Relaxed surfaces of SmNi2Si2 (I4/mmm)

Miller indices refer to the conventional cell with roughly a = 4.0 Å, c = 9.5 Å. A slab's termination, or an adsorbate's site, needn't be the most stable one. Unless it was free, the lattice is the bulk crystal's, which may come from another functional.

A (103) slab (12 Ni, 12 Si and 6 Sm atoms), relaxed in r2SCAN:
30
Lattice="4.0031 0 0 -2.0015 7.659 0 0 0 29.1274" pbc="T T F"
Ni 2.001 1.351 8.061
Si 0 6.793 8.159
Sm 2.001 4.55 8.384
Si 0 2.227 8.54
Ni 2.001 7.57 8.923
Ni -0.001 5.959 10.265
Si -0.001 3.692 10.547
Sm 2.001 1.383 10.852
Si 2.001 6.695 11.093
Ni 2.001 4.407 11.444
Ni 0 2.855 12.708
Si -0.001 0.578 13.039
Sm 0 5.889 13.321
Si 2.002 3.567 13.596
Ni 2.001 1.282 13.952
Ni 2.002 7.385 15.176
Si 2.002 5.1 15.531
Sm 0 2.778 15.807
Si 2.002 0.43 16.089
Ni 0 5.812 16.419
Ni 2.002 4.26 17.684
Si 2.002 1.973 18.035
Sm 2.002 7.284 18.275
Si 0.001 4.975 18.581
Ni 0.001 2.708 18.863
Ni 2.002 1.097 20.204
Si 0 6.44 20.587
Sm 2.002 4.118 20.743
Si 0 1.875 20.969
Ni 2.002 7.317 21.066

A (001) slab (6 Ni, 6 Si and 3 Sm atoms), relaxed in r2SCAN with the first 5 atoms held:
15
Lattice="4.0031 0 0 0 4.0031 0 0 0 28.4833" pbc="T T F"
Si 2.002 2.002 12.484
Ni 2.002 0 13.622
Ni 0 2.002 13.622
Si 0 0 14.759
Sm 2.002 2.002 15.999
Si 0 0 7.891
Ni 2.002 0 8.869
Ni 0 2.002 8.869
Si 2.002 2.002 10
Sm 0 0 11.291
Si 0 0 17.213
Ni 2.002 0 18.384
Ni 0 2.002 18.384
Si 2.002 2.002 19.532
Sm 0 0 20.521

A (105) slab (24 Ni, 24 Si and 12 Sm atoms), relaxed in r2SCAN:
60
Lattice="4.0031 0 0 0 22.1592 0 0 0 25.7667" pbc="T T F"
Sm 0 0.084 7.929
Si 2.002 2.259 8.049
Si 0 13.34 8.188
Ni 2.002 4.45 8.441
Ni 0 15.507 8.422
Ni 0 2.856 8.973
Ni 2.002 13.892 9.017
Si 0 5.204 9.097
Si 2.002 16.234 9.11
Sm 2.002 7.493 9.5
Sm 0 18.538 9.486
Si 2.002 20.819 9.626
Si 0 9.774 9.81
Ni 2.002 0.942 9.918
Ni 0 12.036 9.951
Ni 2.002 10.317 10.728
Ni 0 21.324 10.716
Si 0 1.493 10.907
Si 2.002 12.593 10.922
Sm 2.002 3.837 11.153
Sm 0 14.957 11.229
Si 0 6.154 11.389
Si 2.002 17.241 11.388
Ni 0 8.42 11.644
Ni 2.002 19.552 11.561
Ni 2.002 6.651 12.432
Ni 0 17.747 12.419
Si 2.002 8.961 12.615
Si 0 20.045 12.633
Sm 2.002 0.21 12.83
Sm 0 11.334 12.936
Si 2.002 13.659 13.134
Si 0 2.583 13.152
Ni 0 4.894 13.335
Ni 2.002 15.957 13.347
Ni 2.002 3.125 14.123
Ni 0 14.152 14.206
Si 2.002 5.391 14.378
Si 0 16.462 14.379
Sm 2.002 18.747 14.538
Sm 0 7.707 14.613
Si 0 21.11 14.845
Si 2.002 10.051 14.86
Ni 0 1.227 15.039
Ni 2.002 12.38 15.051
Ni 0 10.602 15.848
Ni 2.002 21.668 15.816
Si 2.002 1.77 15.957
Si 0 12.885 16.14
Sm 0 4.051 16.267
Sm 2.002 15.166 16.281
Si 2.002 6.34 16.67
Si 0 17.47 16.657
Ni 0 19.811 16.749
Ni 2.002 8.688 16.794
Ni 0 7.095 17.326
Ni 2.002 18.197 17.345
Si 2.002 20.363 17.579
Si 0 9.286 17.717
Sm 2.002 11.461 17.838

A (112) slab (12 Ni, 12 Si and 6 Sm atoms), relaxed in r2SCAN:
30
Lattice="5.5333 0 0 0 5.6612 0 0 0 28.8896" pbc="T T F"
Si 2.992 0 7.792
Sm 4.102 2.831 8.326
Ni 1.322 1.301 8.548
Ni 1.322 4.36 8.548
Si 5.068 0 8.991
Si 1.569 2.831 10.157
Ni 5.392 1.428 10.788
Ni 5.392 4.234 10.788
Sm 2.638 0 10.853
Si 3.691 2.831 11.404
Si 0.127 0 12.592
Ni 3.968 1.417 13.204
Sm 1.198 2.831 13.227
Ni 3.968 4.244 13.204
Si 2.263 0 13.879
Si 4.201 2.831 15.011
Sm 5.266 0 15.663
Ni 2.496 1.414 15.686
Ni 2.496 4.248 15.686
Si 0.803 2.831 16.298
Si 2.773 0 17.486
Sm 3.825 2.831 18.037
Ni 1.072 1.403 18.101
Ni 1.072 4.258 18.101
Si 4.895 0 18.732
Si 1.396 2.831 19.899
Ni 5.142 1.53 20.341
Ni 5.142 4.132 20.341
Sm 2.361 0 20.564
Si 3.472 2.831 21.097
